Relaxed structures: Cmc21 Si2N2O(100) on R3m InGaZnO4(11-20)

4 cells of Si2N2O(100) on 2 of InGaZnO4(11-20), with [001] along [2-201]; the film is strained by −3.2% and −4.6% in the plane and +1.6% along its normal. The learned potential PET-MAD placed the film on the substrate, for up to three pairs of terminations. DFT then relaxed up to 6 Å on each side of the interface, with the rest of the substrate held and the rest of the film rigid, and the same atoms of each slab alone.

The interface (22 Ga, 22 In, 80 N, 128 O, 80 Si and 22 Zn atoms), relaxed in r2SCAN+rVV10:
354
Lattice="-3.822 8.5737 0 -11.4659 0 0 0 0 53.76" pbc="T T F"
O -13.31 4.18 6.721
O -7.577 4.18 6.721
O -11.153 2.14 6.831
O -5.42 2.14 6.831
O -13.363 7.833 6.75
O -7.63 7.833 6.75
O -9.683 5.733 6.864
O -3.95 5.733 6.864
In -9.531 3.436 6.978
In -3.798 3.436 6.978
Ga -13.57 6.018 6.992
Ga -7.837 6.018 6.992
Zn -11.1 0.28 7.09
Zn -5.367 0.28 7.09
O -8.553 2 8.391
O -2.82 2 8.391
In -12.398 3.05 8.392
In -6.665 3.05 8.392
O -10.439 8.067 8.359
O -4.706 8.067 8.359
Zn -12.371 8.566 8.373
Zn -6.638 8.566 8.373
O -12.428 6.097 8.536
Ga -10.542 6.088 8.473
O -6.695 6.097 8.536
Ga -4.809 6.088 8.473
O -10.586 4.138 8.705
O -4.853 4.138 8.705
O -11.488 1.94 10.121
O -5.755 1.94 10.121
In -9.554 2.963 10.148
In -3.821 2.963 10.148
O -7.678 4.095 10.115
O -1.945 4.095 10.115
O -9.55 6.177 10.13
O -3.817 6.177 10.13
O -13.33 8.072 10.085
O -7.597 8.072 10.085
Zn -15.267 8.552 10.141
Zn -9.534 8.552 10.141
Ga -13.383 6.053 10.152
Ga -7.65 6.053 10.152
Zn -8.599 0.006 11.777
Zn -2.866 0.006 11.777
O -8.599 1.974 11.777
O -2.866 1.974 11.777
In -12.421 3.033 11.777
In -6.688 3.033 11.777
O -10.51 4.107 11.777
O -4.777 4.107 11.777
O -12.421 6.074 11.777
Ga -10.51 6.055 11.777
O -6.688 6.074 11.777
Ga -4.777 6.055 11.777
O -10.51 8.024 11.777
O -4.777 8.024 11.777
Zn -11.466 0.006 13.432
Zn -5.733 0.006 13.432
O -11.466 1.974 13.432
O -5.733 1.974 13.432
In -9.555 3.033 13.432
In -3.822 3.033 13.432
O -7.644 4.107 13.432
O -1.911 4.107 13.432
Ga -13.377 6.055 13.432
O -9.555 6.074 13.432
Ga -7.644 6.055 13.432
O -3.822 6.074 13.432
O -13.377 8.024 13.432
O -7.644 8.024 13.432
Zn -8.599 0.006 15.088
Zn -2.866 0.006 15.088
O -8.599 1.974 15.088
O -2.866 1.974 15.088
In -12.421 3.033 15.088
In -6.688 3.033 15.088
O -10.51 4.107 15.088
O -4.777 4.107 15.088
O -12.421 6.074 15.088
Ga -10.51 6.055 15.088
O -6.688 6.074 15.088
Ga -4.777 6.055 15.088
O -10.51 8.024 15.088
O -4.777 8.024 15.088
Zn -11.466 0.006 16.742
Zn -5.733 0.006 16.742
O -11.466 1.974 16.742
O -5.733 1.974 16.742
In -9.555 3.033 16.742
In -3.822 3.033 16.742
O -7.644 4.107 16.742
O -1.911 4.107 16.742
Ga -13.377 6.055 16.742
O -9.555 6.074 16.742
Ga -7.644 6.055 16.742
O -3.822 6.074 16.742
O -13.377 8.024 16.742
O -7.644 8.024 16.742
Zn -8.599 0.006 18.397
Zn -2.866 0.006 18.397
O -8.599 1.974 18.397
O -2.866 1.974 18.397
In -12.421 3.033 18.397
In -6.688 3.033 18.397
O -10.51 4.107 18.397
O -4.777 4.107 18.397
O -12.421 6.074 18.397
Ga -10.51 6.055 18.397
O -6.688 6.074 18.397
Ga -4.777 6.055 18.397
O -10.51 8.024 18.397
O -4.777 8.024 18.397
O -5.636 1.866 19.832
O -1.987 4.186 19.875
In -3.811 3.064 20.018
O -9.518 5.963 20.036
Ga -13.46 6.116 20.018
O -13.501 8.047 19.96
Zn -9.442 8.504 19.964
In -9.503 3.117 20.074
O -7.582 4.043 20.113
O -3.923 6.116 20.104
Zn -0.136 0.018 20.159
O -11.414 2.067 20.159
Ga -7.574 5.981 20.151
O -7.553 7.959 20.164
O -10.723 8.116 21.398
Zn -8.693 0.152 21.527
In -12.404 3.468 21.588
O -4.986 3.957 21.564
O -12.368 5.802 21.593
Ga -10.535 6.174 21.625
O -2.581 2.265 21.695
In -6.431 2.525 21.667
Zn -2.978 0.328 21.763
Ga -4.771 5.904 21.825
O -8.439 2.104 21.903
O -6.711 5.948 21.935
O -4.958 8.039 21.857
O -10.428 4.027 21.984
O -4.819 1.312 22.553
O -3.273 5.194 22.747
O -13.621 8.066 22.86
O -9.394 6.588 22.95
Zn -9.774 8.473 23.217
Ga -13.444 6.345 23.284
Zn -0.099 0.01 23.435
In -3.831 3.122 23.355
In -9.411 2.995 23.525
Ga -7.728 6.145 23.455
O -2.114 2.652 24.42
O -5.529 3.643 24.443
O -8.427 4.613 24.42
O -7.335 7.661 24.419
O -10.562 1.599 24.452
O -12.215 5.755 24.453
O -4.052 7.01 24.536
O -7.081 0.564 24.557
Si -6.428 0.393 26.007
Si -10.599 1.085 26.038
Si -1.631 2.529 25.953
Si -5.764 3.199 25.976
Si -12.489 5.356 25.993
Si -3.539 6.837 26.039
Si -7.687 7.491 26.013
Si -8.216 4.628 26.093
N -0.808 1.066 26.336
N -5.245 1.61 26.315
N -11.952 3.766 26.315
N -2.706 5.368 26.335
N -9.38 7.501 26.294
N -13.852 8.089 26.348
N -7.444 3.164 26.373
N -7.163 5.908 26.398
N -9.844 2.155 27.128
N -2.87 2.702 27.139
N -9.573 4.844 27.084
N -11.775 6.416 27.146
N -6.996 8.571 27.131
N -5.082 4.264 27.16
N -4.766 6.991 27.231
N -7.616 0.539 27.252
Si -10.695 3.598 27.447
Si -10.092 6.44 27.431
Si -1.502 0.003 27.478
Si -3.995 1.453 27.455
Si -8.167 2.115 27.5
Si -3.399 4.285 27.46
Si -5.875 5.725 27.498
Si -12.589 7.874 27.479
O -1.245 0.503 29.004
O -4.521 1.557 28.994
O -7.932 2.651 29.011
O -11.197 3.712 28.988
O -3.131 4.756 28.997
O -6.457 5.835 29.012
O -9.815 6.87 28.981
O -13.149 7.974 29.006
Si -1.499 0 30.528
Si -3.99 1.453 30.528
Si -8.188 2.143 30.528
Si -10.679 3.597 30.528
Si -3.41 4.287 30.528
Si -5.901 5.74 30.528
Si -10.098 6.43 30.528
Si -12.59 7.883 30.528
N -7.653 0.564 30.844
N -2.876 2.707 30.844
N -9.564 4.85 30.844
N -4.787 6.994 30.844
N -3.171 0.004 30.852
N -9.86 2.148 30.852
N -5.082 4.291 30.852
N -11.771 6.435 30.852
N -0.782 1.076 31.635
N -5.264 1.635 31.644
N -7.471 3.22 31.635
N -11.953 3.779 31.644
N -2.693 5.363 31.635
N -7.175 5.922 31.644
N -9.382 7.507 31.635
N -13.864 8.066 31.644
Si -6.38 0.382 31.959
Si -10.576 1.071 31.96
Si -1.602 2.525 31.959
Si -5.798 3.215 31.96
Si -8.29 4.669 31.959
Si -12.486 5.358 31.96
Si -3.513 6.812 31.959
Si -7.709 7.502 31.96
O -6.896 0.483 33.497
O -10.325 1.53 33.497
O -2.119 2.627 33.497
O -5.547 3.674 33.497
O -8.807 4.77 33.497
O -12.236 5.817 33.497
O -4.03 6.914 33.497
O -7.458 7.961 33.497
Si -6.379 0.381 35.035
Si -10.576 1.071 35.035
Si -1.602 2.525 35.035
Si -5.799 3.215 35.035
Si -8.29 4.668 35.035
Si -12.487 5.358 35.035
Si -3.513 6.812 35.035
Si -7.71 7.502 35.035
N -0.783 1.076 35.359
N -5.265 1.635 35.351
N -7.471 3.22 35.359
N -11.953 3.779 35.351
N -2.694 5.363 35.359
N -7.176 5.922 35.351
N -9.382 7.506 35.359
N -13.864 8.066 35.351
N -3.171 0.005 36.142
N -9.859 2.148 36.142
N -5.082 4.292 36.142
N -11.77 6.435 36.142
N -7.653 0.564 36.15
N -2.876 2.707 36.15
N -9.564 4.851 36.15
N -4.787 6.994 36.15
Si -1.498 0 36.466
Si -3.991 1.454 36.466
Si -8.187 2.143 36.466
Si -10.679 3.597 36.466
Si -3.409 4.287 36.466
Si -5.902 5.74 36.466
Si -10.098 6.43 36.466
Si -12.59 7.884 36.466
O -1.248 0.459 38.004
O -4.508 1.555 38.004
O -7.936 2.602 38.004
O -11.196 3.699 38.004
O -3.158 4.745 38.004
O -6.418 5.842 38.004
O -9.847 6.889 38.004
O -13.107 7.986 38.004
Si -1.499 0 39.541
Si -3.99 1.453 39.541
Si -8.188 2.143 39.541
Si -10.679 3.597 39.541
Si -3.41 4.287 39.541
Si -5.901 5.74 39.541
Si -10.098 6.43 39.541
Si -12.59 7.883 39.541
N -3.171 0.004 39.866
N -7.653 0.564 39.857
N -9.86 2.148 39.866
N -2.876 2.707 39.857
N -5.082 4.291 39.866
N -9.564 4.85 39.857
N -11.771 6.435 39.866
N -4.787 6.994 39.857
N -0.782 1.076 40.648
N -7.471 3.22 40.648
N -2.693 5.363 40.648
N -9.382 7.507 40.648
N -5.264 1.635 40.657
N -11.953 3.779 40.657
N -7.175 5.922 40.657
N -13.864 8.066 40.657
Si -6.38 0.382 40.973
Si -10.576 1.071 40.973
Si -1.602 2.525 40.973
Si -5.798 3.215 40.973
Si -8.29 4.669 40.973
Si -12.486 5.358 40.973
Si -3.513 6.812 40.973
Si -7.709 7.502 40.973
O -6.931 0.513 42.498
O -10.274 1.523 42.507
O -2.154 2.656 42.498
O -5.496 3.666 42.507
O -8.842 4.8 42.498
O -12.185 5.81 42.507
O -4.065 6.943 42.498
O -7.407 7.953 42.507
Si -6.398 0.329 44.023
Si -10.625 1.053 44.025
Si -1.62 2.473 44.023
Si -5.848 3.197 44.025
Si -8.309 4.616 44.023
Si -12.536 5.34 44.025
Si -3.531 6.759 44.023
Si -7.759 7.483 44.025
N -0.828 1.006 44.253
N -7.517 3.15 44.253
N -2.739 5.293 44.253
N -9.428 7.436 44.253
N -5.306 1.61 44.361
N -11.994 3.754 44.361
N -7.217 5.897 44.361
N -13.905 8.04 44.361
N -7.66 0.572 45.157
Si -3.883 1.421 45.156
N -9.867 2.092 45.157
N -2.882 2.716 45.157
Si -10.571 3.564 45.156
N -5.09 4.236 45.157
N -9.571 4.859 45.157
Si -5.794 5.708 45.156
N -11.778 6.379 45.157
N -4.793 7.002 45.157
Si -12.482 7.851 45.156
N -7 8.523 45.157
Si -1.44 0.061 45.635
Si -8.129 2.204 45.635
Si -3.351 4.348 45.635
Si -10.04 6.491 45.635
O -1.147 0.603 47.023
O -7.836 2.746 47.023
O -3.058 4.89 47.023
O -9.747 7.033 47.023

The strained slab of Cmc21 Si2N2O(100) alone (80 N, 40 O and 80 Si atoms), relaxed in r2SCAN+rVV10:
200
Lattice="-3.822 8.5737 0 -11.4659 0 0 0 0 35.84" pbc="T T F"
O -7.114 0.49 6.676
O -2.337 2.633 6.676
O -9.025 4.777 6.676
O -4.248 6.92 6.675
Si -6.462 0.37 8.042
Si -1.685 2.513 8.041
Si -8.373 4.657 8.041
Si -3.596 6.8 8.041
Si -10.615 0.965 8.483
N -0.778 1.082 8.525
N -5.224 1.596 8.511
Si -5.837 3.109 8.483
N -7.466 3.226 8.525
N -11.913 3.739 8.511
Si -12.526 5.252 8.483
N -2.689 5.369 8.525
N -7.135 5.883 8.511
Si -7.748 7.396 8.483
N -9.377 7.513 8.525
N -13.824 8.026 8.511
N -3.124 0.009 9.299
N -9.813 2.152 9.299
N -5.035 4.296 9.299
N -11.724 6.439 9.299
N -7.57 0.545 9.433
N -2.792 2.689 9.433
N -9.481 4.832 9.433
N -4.703 6.975 9.433
Si -3.942 1.471 9.643
Si -8.13 2.116 9.645
Si -10.63 3.615 9.643
Si -3.353 4.26 9.645
Si -5.853 5.758 9.643
Si -10.041 6.403 9.645
Si -12.541 7.902 9.643
Si -5.264 8.546 9.645
O -1.239 0.492 11.174
O -4.531 1.516 11.163
O -7.928 2.635 11.174
O -11.22 3.66 11.163
O -3.15 4.779 11.174
O -6.442 5.803 11.163
O -9.838 6.922 11.174
O -13.131 7.947 11.163
Si -3.991 1.445 12.698
Si -8.188 2.135 12.698
Si -10.679 3.588 12.698
Si -3.41 4.278 12.698
Si -5.902 5.732 12.698
Si -10.099 6.422 12.698
Si -12.59 7.875 12.698
Si -5.321 8.565 12.698
N -7.654 0.555 13.014
N -9.86 2.139 13.023
N -2.876 2.699 13.014
N -5.083 4.283 13.023
N -9.565 4.842 13.014
N -11.771 6.426 13.023
N -4.787 6.986 13.014
N -6.994 8.57 13.023
N -0.783 1.068 13.806
N -5.265 1.627 13.814
N -7.471 3.211 13.806
N -11.953 3.77 13.814
N -2.694 5.355 13.806
N -7.176 5.914 13.814
N -9.382 7.498 13.806
N -13.864 8.057 13.814
Si -6.38 0.373 14.13
Si -10.576 1.063 14.13
Si -1.602 2.517 14.13
Si -5.799 3.206 14.13
Si -8.291 4.66 14.13
Si -12.487 5.35 14.13
Si -3.514 6.804 14.13
Si -7.71 7.493 14.13
O -6.897 0.475 15.667
O -10.325 1.522 15.668
O -2.119 2.619 15.667
O -5.548 3.665 15.668
O -8.808 4.762 15.667
O -12.236 5.809 15.668
O -4.03 6.905 15.667
O -7.459 7.952 15.668
Si -6.38 0.373 17.205
Si -10.577 1.063 17.205
Si -1.602 2.517 17.205
Si -5.799 3.207 17.205
Si -8.291 4.66 17.205
Si -12.488 5.35 17.205
Si -3.513 6.803 17.205
Si -7.71 7.493 17.205
N -0.783 1.068 17.529
N -5.265 1.627 17.521
N -7.472 3.211 17.529
N -11.954 3.77 17.521
N -2.694 5.354 17.529
N -7.176 5.914 17.521
N -9.383 7.498 17.529
N -13.864 8.057 17.521
N -7.654 0.555 18.321
N -9.86 2.14 18.312
N -2.876 2.699 18.321
N -5.082 4.283 18.312
N -9.565 4.842 18.321
N -11.771 6.427 18.312
N -4.787 6.986 18.321
N -6.993 8.57 18.312
Si -3.991 1.445 18.637
Si -8.187 2.135 18.637
Si -10.68 3.588 18.637
Si -3.41 4.278 18.637
Si -5.902 5.732 18.637
Si -10.098 6.421 18.637
Si -12.591 7.875 18.637
Si -5.321 8.565 18.637
O -1.248 0.45 20.174
O -4.508 1.547 20.174
O -7.936 2.594 20.174
O -11.197 3.69 20.174
O -3.159 4.737 20.174
O -6.419 5.834 20.174
O -9.847 6.881 20.174
O -13.108 7.977 20.174
Si -3.991 1.445 21.712
Si -8.188 2.135 21.712
Si -10.679 3.588 21.712
Si -3.41 4.278 21.712
Si -5.902 5.732 21.712
Si -10.099 6.422 21.712
Si -12.59 7.875 21.712
Si -5.321 8.565 21.712
N -7.654 0.555 22.028
N -9.86 2.139 22.036
N -2.876 2.699 22.028
N -5.083 4.283 22.036
N -9.565 4.842 22.028
N -11.771 6.426 22.036
N -4.787 6.986 22.028
N -6.994 8.57 22.036
N -0.783 1.068 22.819
N -5.265 1.627 22.827
N -7.471 3.211 22.819
N -11.953 3.77 22.827
N -2.694 5.355 22.819
N -7.176 5.914 22.827
N -9.382 7.498 22.819
N -13.864 8.057 22.827
Si -6.38 0.373 23.143
Si -10.576 1.063 23.143
Si -1.602 2.517 23.143
Si -5.799 3.206 23.143
Si -8.291 4.66 23.143
Si -12.487 5.35 23.143
Si -3.514 6.804 23.143
Si -7.71 7.493 23.143
O -6.932 0.504 24.668
O -10.274 1.514 24.677
O -2.155 2.648 24.668
O -5.497 3.658 24.677
O -8.843 4.791 24.668
O -12.185 5.801 24.677
O -4.066 6.935 24.668
O -7.408 7.945 24.677
Si -6.398 0.321 26.193
Si -10.626 1.045 26.195
Si -1.621 2.464 26.193
Si -5.848 3.188 26.195
Si -8.309 4.608 26.193
Si -12.537 5.332 26.195
Si -3.532 6.751 26.193
Si -7.759 7.475 26.195
N -0.829 0.998 26.424
N -7.517 3.141 26.424
N -2.74 5.285 26.424
N -9.428 7.428 26.424
N -5.306 1.602 26.532
N -11.995 3.745 26.532
N -7.217 5.889 26.532
N -13.905 8.032 26.532
N -7.66 0.564 27.327
Si -3.883 1.413 27.327
N -9.867 2.084 27.327
N -2.883 2.707 27.327
Si -10.572 3.556 27.327
N -5.09 4.228 27.327
N -9.571 4.851 27.327
Si -5.794 5.699 27.327
N -11.778 6.371 27.327
N -4.794 6.994 27.327
Si -12.483 7.843 27.327
N -7.001 8.514 27.327
Si -1.441 0.052 27.805
Si -8.129 2.196 27.805
Si -3.352 4.339 27.805
Si -10.04 6.482 27.805
O -1.148 0.594 29.193
O -7.836 2.738 29.193
O -3.059 4.881 29.193
O -9.747 7.025 29.193
